Relaxed structures from a DFT study of Fe on W's site beside an adatom of H in free-standing monolayer 2H-WS2

They can include metastable forms and reference structures, such as a clean host or a free molecule. Learned potentials proposed many of the starting structures, and made any amorphous part.

A slab (FeHS72W35, charge -2, net moment 5 μB), relaxed in HSE06:
109
Lattice="18.9535 0 0 -9.4768 16.4142 0 0 0 19" pbc="T T F"
S 3.16 1.824 7.388
S 6.325 1.821 7.392
S 9.482 1.822 7.406
S 12.636 1.82 7.423
S 15.784 1.815 7.438
S -0.01 1.912 7.361
S -1.591 4.583 7.406
S 1.581 4.596 7.382
S 4.739 4.567 7.392
S 7.9 4.561 7.403
S 11.059 4.559 7.414
S 14.214 4.56 7.421
S -3.16 7.301 7.411
S -0.003 7.31 7.402
S 3.159 7.309 7.398
S 6.319 7.3 7.406
S 9.478 7.297 7.414
S 12.637 7.295 7.416
S -4.733 10.026 7.411
S -1.577 10.032 7.405
S 1.58 10.037 7.404
S 4.737 10.035 7.411
S 7.895 10.033 7.423
S 11.056 10.029 7.421
S -6.303 12.745 7.405
S -3.147 12.756 7.401
S 0.006 12.764 7.404
S 3.161 12.768 7.418
S 6.313 12.765 7.425
S 9.465 12.761 7.438
S -7.826 15.449 7.36
S -4.706 15.485 7.382
S -1.567 15.495 7.398
S 1.582 15.498 7.411
S 4.735 15.499 7.425
S 7.917 15.514 7.549
Fe 0.161 0.092 8.87
W 4.739 2.736 8.942
W 1.594 2.782 8.934
W -6.271 16.403 8.934
W -3.147 16.404 8.95
W 15.724 0.011 9.016
W 7.897 2.733 8.956
W 11.052 2.734 8.971
W 14.209 2.74 8.984
W 17.349 2.77 8.964
W -3.157 5.487 8.973
W 0.002 5.49 8.957
W 3.157 5.487 8.95
W 6.316 5.472 8.956
W 9.475 5.47 8.967
W 12.634 5.474 8.974
W -4.735 8.209 8.972
W -1.578 8.215 8.966
W 1.579 8.215 8.96
W 4.735 8.208 8.963
W 7.894 8.203 8.971
W 11.058 8.204 8.974
W -6.303 10.936 8.972
W -3.151 10.94 8.966
W 0.001 10.943 8.964
W 3.154 10.94 8.97
W 6.303 10.936 8.98
W 9.478 10.935 8.984
W 7.872 13.611 9.015
W 11.074 13.639 8.963
W -4.721 13.671 8.957
W -1.572 13.673 8.96
W 1.574 13.675 8.97
W 4.728 13.672 8.987
W -0.001 16.41 8.963
W 3.146 16.404 8.981
S 3.155 1.821 10.482
S 6.312 1.821 10.505
S 9.468 1.821 10.52
S 12.623 1.824 10.535
S 0.012 1.855 10.486
S 15.796 1.854 10.542
S -1.574 4.58 10.525
S 1.585 4.576 10.511
S 4.733 4.556 10.505
S 7.89 4.555 10.515
S 11.051 4.559 10.527
S 14.214 4.571 10.533
S -3.154 7.304 10.53
S 0.003 7.304 10.52
S 3.156 7.297 10.517
S 6.312 7.288 10.52
S 9.474 7.29 10.527
S 12.638 7.296 10.53
S -4.728 10.03 10.53
S -1.575 10.033 10.525
S 1.575 10.03 10.525
S 4.725 10.019 10.53
S 7.892 10.019 10.535
S 11.066 10.024 10.533
S -6.297 12.761 10.525
S -3.15 12.765 10.52
S -0.003 12.763 10.525
S 3.143 12.757 10.533
S 9.503 12.752 10.541
S -7.864 15.496 10.486
S -4.721 15.499 10.51
S -1.58 15.498 10.517
S 1.562 15.496 10.53
S 6.285 12.73 10.56
S 4.691 15.492 10.561
S 7.844 15.471 10.597
H 7.095 15.038 11.64

A slab (FeHS72W35, charge -2, net moment 5 μB), relaxed in HSE06:
109
Lattice="18.9535 0 0 -9.4768 16.4142 0 0 0 19" pbc="T T F"
S 6.316 1.819 7.849
S 9.472 1.821 7.83
S 12.629 1.82 7.817
S 15.794 1.824 7.814
S 0.01 1.909 7.785
S -1.58 4.591 7.809
S 1.591 4.578 7.831
S 4.739 4.558 7.844
S 7.895 4.558 7.836
S 11.054 4.56 7.826
S 14.215 4.566 7.817
S -3.158 7.309 7.824
S 0.002 7.309 7.827
S 3.159 7.301 7.835
S 6.316 7.296 7.838
S 9.476 7.298 7.836
S 12.636 7.301 7.83
S -4.737 10.038 7.839
S -1.582 10.039 7.833
S 1.575 10.033 7.831
S 4.733 10.027 7.835
S 7.899 10.031 7.845
S 11.059 10.035 7.849
S 6.308 12.747 7.832
S -0.008 12.765 7.833
S 3.148 12.758 7.827
S -1.585 15.497 7.839
S 1.568 15.495 7.824
S 4.711 15.487 7.809
S 7.829 15.451 7.786
S 3.168 1.807 7.87
S -6.319 12.772 7.865
S -3.168 12.772 7.854
S 9.496 12.766 7.87
S -4.744 15.5 7.865
S -7.897 15.501 7.959
Fe 18.835 0.069 9.265
W 4.745 2.74 9.411
W 7.901 2.735 9.395
W 11.056 2.733 9.38
W 14.214 2.736 9.368
W -1.594 2.776 9.36
W 1.605 2.766 9.391
W -3.156 5.485 9.376
W -0.001 5.487 9.383
W 3.158 5.486 9.397
W 6.319 5.474 9.396
W 9.478 5.47 9.389
W 12.637 5.472 9.38
W -4.735 8.208 9.389
W -1.579 8.215 9.387
W 1.578 8.214 9.39
W 4.735 8.209 9.395
W 7.896 8.204 9.396
W 11.059 8.204 9.395
W -6.305 10.936 9.41
W -3.155 10.941 9.4
W -0.002 10.944 9.391
W 3.152 10.94 9.39
W 6.304 10.936 9.397
W 9.476 10.935 9.411
W 7.884 13.641 9.391
W -4.734 13.676 9.427
W -1.576 13.676 9.4
W 1.573 13.674 9.387
W 4.724 13.672 9.383
W -3.147 16.406 9.41
W 0 16.41 9.389
W 3.148 16.405 9.376
W 6.276 16.407 9.361
W 3.215 0.014 9.457
W 11.072 13.623 9.457
S 9.486 1.823 10.944
S 12.64 1.821 10.93
S 15.797 1.822 10.911
S -0.008 1.856 10.914
S -1.585 4.573 10.936
S 7.902 4.56 10.949
S 11.062 4.556 10.939
S 14.219 4.556 10.93
S -3.156 7.296 10.942
S -0.003 7.302 10.945
S 9.479 7.29 10.949
S 12.641 7.288 10.944
S 3.152 12.765 10.945
S 1.58 15.499 10.942
S 4.724 15.5 10.936
S 7.865 15.493 10.914
S 6.332 1.827 10.961
S 3.164 1.857 10.974
S 1.576 4.579 10.951
S 4.741 4.573 10.957
S 3.155 7.304 10.954
S 6.316 7.296 10.952
S -4.726 10.017 10.958
S -1.575 10.029 10.952
S 1.576 10.033 10.95
S 4.728 10.03 10.954
S 7.887 10.022 10.957
S 11.06 10.017 10.961
S -6.287 12.721 10.998
S 9.45 12.745 10.975
S -3.143 12.758 10.966
S 0.004 12.763 10.952
S 6.299 12.76 10.951
S -4.684 15.498 10.997
S -1.562 15.499 10.958
S -7.695 15.386 11.17
H -8.888 16.077 11.215

A slab (FeHS72W35, charge -2, net moment 3 μB), relaxed in HSE06:
109
Lattice="18.9535 0 0 -9.4768 16.4142 0 0 0 19" pbc="T T F"
S 3.182 1.837 7.375
S 6.336 1.822 7.398
S 9.487 1.821 7.42
S 12.637 1.817 7.443
S -0.006 1.881 7.374
S -1.589 4.574 7.409
S 1.582 4.601 7.377
S 4.746 4.576 7.398
S 7.906 4.564 7.415
S 11.062 4.559 7.43
S 14.215 4.556 7.439
S -3.161 7.298 7.427
S -0.004 7.309 7.414
S 3.16 7.312 7.41
S 6.321 7.305 7.42
S 9.479 7.3 7.43
S 12.637 7.296 7.433
S -4.737 10.027 7.427
S -1.578 10.031 7.421
S 1.58 10.038 7.421
S 4.736 10.039 7.43
S 7.892 10.035 7.442
S 11.053 10.032 7.439
S -6.31 12.75 7.409
S -3.148 12.756 7.414
S 0.006 12.763 7.421
S 3.164 12.769 7.442
S -7.85 15.468 7.374
S -4.7 15.483 7.377
S -1.564 15.494 7.41
S 1.585 15.496 7.43
S 15.774 1.797 7.459
S 6.317 12.774 7.458
S 9.444 12.762 7.459
S 4.745 15.497 7.458
S 7.944 15.529 7.616
Fe 0.289 0.167 8.799
W 3.222 0.004 8.921
W 4.748 2.741 8.942
W 1.615 2.788 8.921
W 7.902 2.735 8.967
W 11.053 2.735 8.988
W 14.209 2.736 9.004
W 17.337 2.763 8.966
W -3.151 5.48 8.987
W 0.004 5.481 8.962
W 3.155 5.485 8.957
W 6.32 5.475 8.967
W 9.478 5.472 8.981
W 12.636 5.474 8.99
W -4.735 8.209 8.988
W -1.58 8.212 8.98
W 1.579 8.213 8.973
W 4.735 8.208 8.978
W 7.895 8.205 8.988
W 11.059 8.206 8.99
W -6.306 10.946 8.986
W -3.154 10.94 8.98
W -0.001 10.942 8.981
W 3.152 10.939 8.99
W 6.301 10.936 9.003
W 9.475 10.937 9.004
W 11.061 13.632 8.966
W -4.728 13.677 8.962
W -1.575 13.674 8.973
W 1.573 13.674 8.99
W 4.727 13.672 9.018
W -3.149 16.404 8.957
W -0.001 16.41 8.978
W 3.145 16.403 9.003
W 15.73 0.009 9.056
W 7.873 13.618 9.056
S 0.021 1.753 10.408
S -7.947 15.556 10.408
S 3.166 1.828 10.479
S 6.314 1.822 10.51
S 9.467 1.822 10.535
S -1.562 4.564 10.536
S 1.584 4.561 10.516
S 4.735 4.556 10.51
S 7.892 4.556 10.527
S 11.053 4.56 10.543
S 14.218 4.572 10.549
S -3.152 7.299 10.544
S 0.003 7.295 10.529
S 3.154 7.291 10.528
S 6.312 7.287 10.534
S 9.476 7.291 10.543
S 12.639 7.297 10.547
S -4.731 10.034 10.544
S -1.578 10.031 10.54
S 1.571 10.025 10.541
S 4.723 10.015 10.549
S 11.068 10.027 10.549
S -6.305 12.779 10.536
S -3.157 12.769 10.529
S -0.009 12.762 10.541
S -4.735 15.505 10.516
S -1.585 15.5 10.528
S 1.558 15.496 10.549
S 12.621 1.825 10.555
S 15.795 1.857 10.565
S 7.891 10.017 10.555
S 6.282 12.722 10.59
S 9.506 12.75 10.565
S 3.137 12.754 10.558
S 4.682 15.493 10.59
S 7.828 15.462 10.7
H 6.97 14.967 11.626

A slab (FeHS72W35, charge -2, net moment 1 μB), relaxed in HSE06:
109
Lattice="18.9535 0 0 -9.4768 16.4142 0 0 0 19" pbc="T T F"
S -7.802 15.438 7.318
S 3.163 1.827 7.363
S 6.33 1.822 7.388
S 9.482 1.823 7.417
S 12.625 1.816 7.448
S -0.021 1.858 7.379
S -1.598 4.577 7.395
S 1.576 4.593 7.374
S 4.737 4.572 7.394
S 7.898 4.566 7.411
S 11.053 4.562 7.426
S 14.205 4.562 7.435
S -3.162 7.3 7.416
S 0 7.307 7.409
S 3.161 7.311 7.41
S 6.317 7.307 7.42
S 9.472 7.304 7.427
S 12.632 7.3 7.425
S -4.732 10.025 7.415
S -1.568 10.03 7.413
S 1.591 10.041 7.422
S 4.745 10.049 7.437
S 7.889 10.044 7.449
S 11.049 10.036 7.433
S -6.302 12.74 7.398
S -3.134 12.75 7.4
S 0.022 12.763 7.419
S -4.675 15.473 7.356
S -1.551 15.492 7.402
S 1.596 15.498 7.434
S 15.746 1.802 7.463
S 3.185 12.781 7.457
S 6.343 12.806 7.487
S 9.434 12.77 7.463
S 4.769 15.512 7.485
S 8.078 15.642 7.785
Fe 0.476 0.162 8.748
W 4.736 2.732 8.93
W 1.566 2.768 8.909
W -4.713 13.672 8.945
W -6.254 16.374 8.893
W -3.141 16.404 8.943
W 7.892 2.735 8.961
W 11.042 2.739 8.987
W 14.19 2.748 9.008
W 17.292 2.772 8.962
W -3.153 5.486 8.977
W 0 5.475 8.954
W 3.151 5.477 8.953
W 6.311 5.473 8.964
W 9.47 5.475 8.977
W 12.627 5.481 8.984
W -4.735 8.211 8.978
W -1.579 8.211 8.971
W 1.58 8.212 8.971
W 4.735 8.21 8.98
W 7.892 8.207 8.989
W 11.055 8.21 8.984
W -6.3 10.94 8.976
W -3.148 10.937 8.968
W 0.006 10.942 8.977
W 3.159 10.943 8.996
W 6.308 10.949 9.014
W 9.478 10.941 9.006
W 11.069 13.626 8.955
W -1.567 13.671 8.965
W 1.579 13.678 8.995
W 4.743 13.687 9.042
W 0.002 16.411 8.975
W 3.146 16.405 9.015
W 15.722 0.05 9.101
W 7.9 13.639 9.096
S -0.029 1.711 10.366
S -7.909 15.54 10.396
S 3.141 1.804 10.453
S 6.301 1.818 10.5
S 9.456 1.824 10.531
S 1.571 4.542 10.507
S 4.725 4.544 10.504
S -1.57 4.571 10.532
S 7.884 4.555 10.523
S 11.045 4.567 10.539
S 14.207 4.589 10.544
S -3.153 7.303 10.536
S 0.002 7.29 10.521
S 3.152 7.285 10.526
S 6.308 7.284 10.534
S 9.474 7.294 10.54
S 12.637 7.303 10.539
S -4.725 10.034 10.534
S -1.575 10.029 10.531
S 1.574 10.023 10.54
S 11.074 10.027 10.544
S -6.292 12.774 10.519
S -3.151 12.765 10.518
S -0.006 12.761 10.538
S -4.723 15.496 10.497
S -1.583 15.498 10.52
S 12.604 1.834 10.56
S 15.767 1.896 10.586
S 4.727 10.017 10.554
S 7.896 10.019 10.558
S 6.296 12.731 10.612
S 9.53 12.748 10.576
S 3.142 12.757 10.565
S 1.555 15.499 10.554
S 4.675 15.505 10.619
S 7.843 15.495 10.739
H 7.009 14.998 11.682

A slab (FeHS72W35, charge +1), relaxed in HSE06:
109
Lattice="18.9535 0 0 -9.4768 16.4142 0 0 0 19" pbc="T T F"
S 0.01 1.81 7.346
S 3.175 1.833 7.324
S 6.334 1.829 7.348
S 1.584 4.577 7.337
S 4.751 4.57 7.349
S -7.904 15.517 7.346
S -4.721 15.497 7.337
S 9.493 1.828 7.371
S 12.655 1.821 7.4
S 15.803 1.767 7.436
S -1.58 4.544 7.373
S 14.222 4.543 7.388
S 7.91 4.567 7.365
S 11.067 4.559 7.38
S -3.16 7.289 7.372
S 0.001 7.3 7.358
S 3.168 7.303 7.36
S 6.33 7.306 7.371
S 9.482 7.303 7.38
S 12.636 7.295 7.38
S -4.743 10.032 7.372
S -1.577 10.032 7.365
S 1.588 10.037 7.37
S 4.75 10.043 7.386
S 7.905 10.048 7.401
S 11.046 10.044 7.388
S -6.331 12.773 7.373
S -3.154 12.765 7.358
S 0.011 12.77 7.37
S 3.176 12.776 7.399
S 6.337 12.794 7.444
S 9.433 12.802 7.436
S -1.568 15.505 7.36
S 1.597 15.506 7.386
S 4.773 15.504 7.444
S 7.995 15.558 7.625
Fe 0.178 0.102 8.755
W 3.165 -0.001 8.876
W 6.319 0.006 8.908
W 9.478 0.004 8.929
W -1.554 2.723 8.94
W 1.583 2.74 8.876
W 4.745 2.739 8.898
W 7.903 2.739 8.92
W 11.061 2.738 8.943
W -3.154 5.466 8.935
W 0.01 5.472 8.912
W 3.165 5.469 8.908
W 6.324 5.474 8.92
W 9.483 5.475 8.933
W 12.643 5.471 8.941
W -4.735 8.209 8.932
W -1.576 8.206 8.923
W 1.582 8.206 8.92
W 4.743 8.205 8.929
W 7.903 8.21 8.943
W 11.06 8.212 8.941
W -6.319 10.949 8.935
W -3.158 10.946 8.923
W 0.002 10.943 8.926
W 3.16 10.941 8.943
W -7.896 13.706 8.94
W -4.733 13.686 8.912
W -1.579 13.681 8.92
W 1.579 13.679 8.943
W 12.632 0.004 8.965
W 14.229 2.734 8.967
W 6.32 10.937 8.965
W 9.483 10.954 8.967
W 4.732 13.675 8.99
W 7.879 13.67 9.059
W 6.302 16.401 9.06
S 0.019 1.711 10.36
S 3.155 1.821 10.441
S -7.985 15.574 10.36
S 6.314 1.827 10.467
S 9.47 1.827 10.489
S 12.63 1.835 10.517
S 15.816 1.85 10.545
S 1.585 4.544 10.461
S -1.556 4.561 10.482
S 4.739 4.553 10.467
S 7.897 4.559 10.482
S 11.058 4.564 10.497
S 14.224 4.572 10.507
S -3.15 7.297 10.488
S 0.006 7.291 10.477
S 3.158 7.284 10.477
S 6.318 7.287 10.489
S 9.482 7.293 10.497
S 12.643 7.299 10.496
S -4.732 10.037 10.488
S -1.579 10.031 10.481
S 1.573 10.022 10.487
S 4.728 10.011 10.503
S 7.905 10.019 10.517
S 11.073 10.031 10.507
S -6.304 12.785 10.482
S -3.159 12.773 10.477
S -0.011 12.765 10.487
S 3.134 12.751 10.518
S 9.511 12.771 10.545
S -4.748 15.514 10.461
S -1.589 15.507 10.477
S 1.558 15.503 10.503
S 6.28 12.716 10.557
S 4.676 15.494 10.557
S 7.774 15.43 10.798
H 6.881 14.915 11.676

A slab (FeHS72W35, net moment 3 μB), relaxed in HSE06:
109
Lattice="18.9535 0 0 -9.4768 16.4142 0 0 0 19" pbc="T T F"
S 0.005 1.961 7.324
S 3.14 1.81 7.375
S 6.318 1.821 7.372
S 9.482 1.821 7.384
S 12.642 1.819 7.401
S 15.804 1.799 7.421
S -1.591 4.598 7.378
S 1.589 4.622 7.358
S 4.74 4.56 7.369
S 7.9 4.556 7.38
S 11.058 4.554 7.389
S 14.214 4.552 7.392
S -3.164 7.307 7.382
S -0.001 7.323 7.372
S 3.166 7.316 7.375
S 6.321 7.294 7.383
S 9.477 7.289 7.389
S 12.635 7.29 7.389
S -4.739 10.029 7.386
S -1.578 10.039 7.381
S 1.585 10.044 7.382
S 4.744 10.037 7.391
S 7.897 10.024 7.404
S 11.055 10.021 7.399
S -6.321 12.75 7.395
S 9.463 12.745 7.422
S -3.152 12.76 7.381
S 0.008 12.77 7.384
S 3.17 12.771 7.402
S 6.332 12.769 7.424
S -7.854 15.465 7.371
S -4.707 15.481 7.367
S -1.568 15.498 7.38
S 1.587 15.502 7.394
S 4.741 15.495 7.419
S 7.961 15.536 7.592
W 9.478 0 8.945
Fe 0.152 0.148 8.864
W 4.732 2.731 8.923
W 7.894 2.731 8.936
W -1.577 2.79 8.943
W 1.562 2.807 8.907
W -3.166 5.489 8.944
W 0.003 5.505 8.929
W 3.168 5.491 8.928
W 6.315 5.466 8.935
W 9.476 5.465 8.944
W 12.637 5.468 8.948
W -4.739 8.209 8.946
W -1.579 8.219 8.939
W 1.582 8.22 8.936
W 4.741 8.209 8.942
W -3.156 10.941 8.943
W 0.002 10.948 8.942
W -4.726 13.671 8.941
W -1.575 13.675 8.941
W -6.294 16.361 8.922
W -3.151 16.412 8.932
W 12.629 0 8.965
W 11.055 2.733 8.95
W 14.218 2.736 8.961
W 7.897 8.194 8.951
W 11.057 8.195 8.951
W -6.31 10.931 8.952
W 3.161 10.941 8.951
W 6.312 10.929 8.965
W 9.479 10.92 8.97
W 7.904 13.604 9.026
W 11.045 13.635 8.963
W 1.58 13.677 8.952
W 4.736 13.672 8.978
W 6.277 16.394 9.004
S 3.129 1.813 10.454
S 6.306 1.823 10.488
S 9.468 1.823 10.502
S 12.63 1.831 10.517
S 15.814 1.844 10.516
S 0.011 1.907 10.471
S -1.577 4.605 10.498
S 1.588 4.6 10.486
S 4.733 4.55 10.487
S 7.891 4.552 10.496
S 11.054 4.557 10.505
S 14.216 4.567 10.509
S -3.157 7.308 10.503
S 0.003 7.315 10.496
S 3.16 7.303 10.495
S 6.313 7.281 10.501
S 9.477 7.281 10.507
S 12.639 7.289 10.506
S -4.73 10.028 10.508
S -1.577 10.036 10.501
S 1.577 10.033 10.503
S 4.729 10.016 10.513
S 7.893 10.003 10.52
S 11.069 10.008 10.516
S 6.292 12.72 10.55
S -6.302 12.754 10.509
S -3.152 12.763 10.501
S -0.003 12.766 10.505
S 3.146 12.756 10.519
S -7.873 15.498 10.475
S -4.718 15.494 10.495
S -1.58 15.501 10.497
S 1.565 15.5 10.512
S 4.695 15.491 10.546
S 9.509 12.719 10.55
S 7.844 15.443 10.628
H 7.091 15.039 11.676

A slab (FeHS72W35, charge +1, net moment 2 μB), relaxed in HSE06:
109
Lattice="18.9535 0 0 -9.4768 16.4142 0 0 0 19" pbc="T T F"
S 3.152 1.819 7.339
S 6.325 1.825 7.344
S 0.002 1.917 7.315
S 1.587 4.607 7.335
S 4.743 4.564 7.344
S -7.816 15.457 7.316
S -4.693 15.484 7.336
S 9.482 1.826 7.359
S 12.639 1.823 7.38
S 15.795 1.798 7.409
S -1.591 4.582 7.358
S 7.901 4.561 7.355
S 11.057 4.558 7.365
S 14.211 4.554 7.37
S -3.163 7.3 7.359
S 0 7.312 7.35
S 3.165 7.31 7.352
S 6.323 7.298 7.359
S 9.476 7.296 7.365
S 12.632 7.293 7.364
S -4.736 10.025 7.359
S -1.575 10.033 7.355
S 1.585 10.038 7.359
S 4.743 10.035 7.371
S 7.899 10.034 7.38
S 11.05 10.029 7.37
S -6.304 12.745 7.359
S -3.145 12.758 7.351
S 0.01 12.768 7.359
S 3.166 12.771 7.381
S 6.314 12.766 7.403
S 9.455 12.779 7.409
S -1.563 15.5 7.352
S 1.585 15.504 7.371
S 4.737 15.499 7.403
S 7.94 15.526 7.571
Fe 0.153 0.089 8.832
W 6.332 0.001 8.905
W 9.477 0.003 8.92
W 12.622 0.002 8.945
W 4.737 2.735 8.896
W 7.896 2.736 8.912
W 11.052 2.738 8.928
W 14.212 2.742 8.943
W -1.578 2.776 8.929
W 1.566 2.787 8.882
W -3.166 5.483 8.922
W 0.002 5.492 8.908
W 3.167 5.483 8.905
W 6.318 5.47 8.912
W 9.476 5.47 8.92
W 12.633 5.473 8.925
W -4.739 8.207 8.92
W -1.579 8.213 8.915
W 1.581 8.213 8.914
W 4.741 8.205 8.92
W 7.897 8.202 8.928
W 11.056 8.204 8.925
W -6.312 10.93 8.923
W -3.153 10.94 8.915
W 0.003 10.944 8.918
W 3.158 10.939 8.93
W 6.313 10.929 8.945
W 9.481 10.936 8.944
W -7.861 13.66 8.929
W -4.719 13.67 8.909
W -1.573 13.677 8.914
W 1.576 13.679 8.93
W -6.28 16.377 8.882
W 7.859 13.626 9.004
W 4.729 13.673 8.961
W 6.254 16.407 9.004
S 3.14 1.812 10.429
S 0.008 1.862 10.438
S -7.861 15.491 10.438
S 6.31 1.826 10.463
S 9.467 1.827 10.48
S 12.622 1.835 10.498
S 15.799 1.855 10.509
S -1.577 4.596 10.479
S 1.587 4.582 10.462
S 4.736 4.551 10.463
S 7.893 4.556 10.473
S 11.051 4.563 10.483
S 14.211 4.574 10.49
S -3.158 7.305 10.479
S 0.002 7.306 10.473
S 3.159 7.296 10.472
S 6.315 7.284 10.479
S 9.477 7.288 10.483
S 12.637 7.295 10.483
S -4.729 10.027 10.479
S -1.577 10.032 10.476
S 1.574 10.027 10.481
S 4.727 10.012 10.491
S 7.9 10.012 10.498
S 11.067 10.02 10.491
S 6.276 12.715 10.535
S -6.285 12.751 10.48
S -3.148 12.763 10.473
S -0.005 12.764 10.481
S 3.137 12.754 10.5
S 9.505 12.755 10.509
S -4.714 15.497 10.463
S -1.579 15.502 10.473
S 1.558 15.502 10.491
S 4.674 15.492 10.535
S 7.804 15.447 10.639
H 7.059 15.022 11.685

A slab (FeHS72W35, charge +2, net moment 1 μB), relaxed in rev-vdW-DF2:
109
Lattice="19.0394 0 0 -9.5197 16.4886 0 0 0 19" pbc="T T F"
S 0.031 1.806 7.335
S 3.196 1.845 7.296
S 6.364 1.839 7.307
S 9.532 1.837 7.322
S 12.703 1.829 7.348
S -1.584 4.558 7.329
S 1.594 4.597 7.301
S 4.775 4.592 7.307
S 7.945 4.587 7.318
S 11.113 4.58 7.328
S 14.282 4.565 7.335
S -3.177 7.318 7.323
S -0.002 7.328 7.314
S 3.18 7.334 7.316
S 6.356 7.336 7.322
S 9.523 7.334 7.328
S 12.691 7.327 7.327
S -4.77 10.078 7.323
S -1.59 10.074 7.319
S 1.59 10.078 7.324
S 4.765 10.081 7.336
S 7.936 10.086 7.348
S 11.095 10.086 7.335
S -6.364 12.838 7.329
S -3.175 12.823 7.314
S 0.003 12.826 7.324
S 3.18 12.829 7.349
S -7.94 15.612 7.335
S -4.741 15.571 7.301
S -1.578 15.575 7.316
S 1.593 15.574 7.336
S 15.872 1.782 7.376
S 6.348 12.835 7.384
S 9.479 12.855 7.376
S 4.77 15.569 7.384
S 8.014 15.619 7.594
Fe 0.166 0.096 8.818
W 3.2 0.007 8.874
W 6.352 0.01 8.887
W 9.518 0.006 8.902
W 12.68 0.003 8.931
W -1.564 2.73 8.915
W 14.287 2.746 8.93
W 1.606 2.768 8.874
W 4.775 2.757 8.88
W 7.941 2.753 8.893
W 11.107 2.752 8.91
W 0.008 5.495 8.89
W 3.185 5.496 8.887
W 6.355 5.5 8.893
W 9.526 5.5 8.902
W 12.697 5.496 8.907
W 15.867 5.485 8.903
W -1.588 8.239 8.894
W 1.586 8.24 8.894
W 4.765 8.24 8.902
W 7.937 8.243 8.91
W 11.108 8.248 8.907
W 14.278 8.243 8.9
W -3.178 10.994 8.894
W -0.004 10.99 8.897
W 3.169 10.986 8.913
W 6.343 10.979 8.931
W 9.521 11 8.93
W 12.683 10.998 8.903
W -4.757 13.748 8.891
W -1.591 13.742 8.894
W 1.579 13.74 8.913
W -7.938 13.769 8.915
W 4.747 13.733 8.954
W 7.901 13.7 9.012
W 6.295 16.482 9.012
S 0.035 1.76 10.391
S -7.978 15.639 10.391
S 3.188 1.841 10.451
S 6.352 1.839 10.466
S 9.515 1.837 10.48
S 12.682 1.844 10.501
S 15.873 1.852 10.527
S -1.567 4.575 10.474
S 1.596 4.582 10.465
S 4.768 4.582 10.466
S 7.937 4.582 10.473
S 11.107 4.586 10.484
S 14.282 4.59 10.491
S -3.17 7.325 10.475
S 0 7.325 10.47
S 3.173 7.321 10.47
S 6.348 7.322 10.48
S 9.525 7.326 10.484
S 12.696 7.33 10.482
S -4.761 10.08 10.475
S -1.593 10.073 10.47
S 1.576 10.065 10.478
S 4.746 10.054 10.492
S 7.938 10.061 10.501
S 11.116 10.074 10.491
S -6.341 12.844 10.474
S -3.176 12.826 10.47
S -0.015 12.821 10.478
S 3.143 12.807 10.504
S 6.299 12.771 10.543
S 9.54 12.82 10.527
S -4.753 15.58 10.465
S -1.593 15.576 10.47
S 1.56 15.572 10.492
S 4.69 15.559 10.543
S 7.831 15.513 10.696
H 7.023 15.047 11.704

A slab (FeHS72W35, charge +1, net moment 2 μB), relaxed in r2SCAN+rVV10:
109
Lattice="19.0199 0 0 -9.5099 16.4717 0 0 0 19" pbc="T T F"
S 3.166 1.828 7.329
S 6.347 1.832 7.339
S 0.005 1.901 7.313
S 1.591 4.614 7.333
S 4.76 4.581 7.339
S -0.001 7.333 7.347
S 3.176 7.333 7.349
S -3.16 12.804 7.347
S -7.861 15.525 7.312
S -4.718 15.542 7.333
S -1.571 15.555 7.348
S 9.516 1.832 7.355
S 12.686 1.829 7.378
S 15.853 1.799 7.407
S -1.595 4.585 7.358
S 7.929 4.578 7.351
S 11.097 4.574 7.362
S 14.262 4.567 7.368
S -3.174 7.322 7.356
S 6.345 7.325 7.356
S 9.51 7.322 7.362
S 12.677 7.319 7.361
S -4.756 10.062 7.356
S -1.582 10.067 7.352
S 1.591 10.072 7.356
S 4.76 10.071 7.367
S 7.927 10.072 7.378
S 11.086 10.068 7.367
S -6.336 12.797 7.358
S 0.009 12.813 7.356
S 3.179 12.816 7.378
S 6.342 12.817 7.403
S 9.485 12.829 7.407
S 1.593 15.558 7.367
S 4.761 15.555 7.404
S 7.981 15.589 7.575
Fe 0.124 0.072 8.837
W 6.351 0.002 8.905
W 9.51 0.003 8.921
W 12.668 0.003 8.947
W 4.753 2.744 8.895
W 7.924 2.746 8.912
W 11.092 2.747 8.929
W 14.265 2.749 8.947
W -1.575 2.767 8.934
W 1.573 2.779 8.879
W 0.003 5.505 8.909
W 3.177 5.498 8.906
W 6.34 5.489 8.912
W 9.509 5.49 8.921
W 12.678 5.491 8.927
W 15.844 5.497 8.924
W -4.756 8.235 8.921
W -1.585 8.239 8.916
W 1.586 8.239 8.915
W 4.758 8.234 8.921
W 7.925 8.232 8.929
W 11.094 8.234 8.927
W -3.167 10.979 8.916
W 0.002 10.982 8.918
W 3.169 10.978 8.931
W 6.337 10.969 8.947
W 9.513 10.979 8.947
W 12.683 10.972 8.924
W -7.901 13.723 8.933
W -4.741 13.721 8.908
W -1.581 13.725 8.914
W 1.582 13.727 8.931
W -6.316 16.444 8.879
W 4.747 13.721 8.964
W 7.894 13.684 9.01
W 6.288 16.466 9.01
S 0.009 1.84 10.433
S 3.153 1.82 10.435
S -7.912 15.559 10.432
S 6.331 1.832 10.468
S 9.5 1.833 10.485
S 12.667 1.841 10.505
S 15.857 1.857 10.521
S -1.58 4.602 10.483
S 1.592 4.587 10.465
S 4.753 4.567 10.468
S 7.92 4.572 10.478
S 11.09 4.578 10.489
S 14.263 4.588 10.497
S -3.168 7.328 10.485
S 0.002 7.327 10.478
S 3.17 7.318 10.477
S 6.338 7.31 10.485
S 9.51 7.315 10.489
S 12.681 7.321 10.488
S 4.744 10.048 10.496
S 7.928 10.05 10.505
S -4.748 10.064 10.484
S -1.584 10.066 10.48
S 1.58 10.061 10.485
S 11.105 10.057 10.497
S -6.314 12.802 10.483
S -3.163 12.81 10.478
S -0.007 12.809 10.485
S 3.149 12.799 10.505
S 6.302 12.763 10.539
S 9.537 12.804 10.521
S 4.695 15.547 10.539
S -4.741 15.556 10.464
S -1.587 15.557 10.477
S 1.564 15.556 10.496
S 7.837 15.505 10.664
H 7.065 15.06 11.688
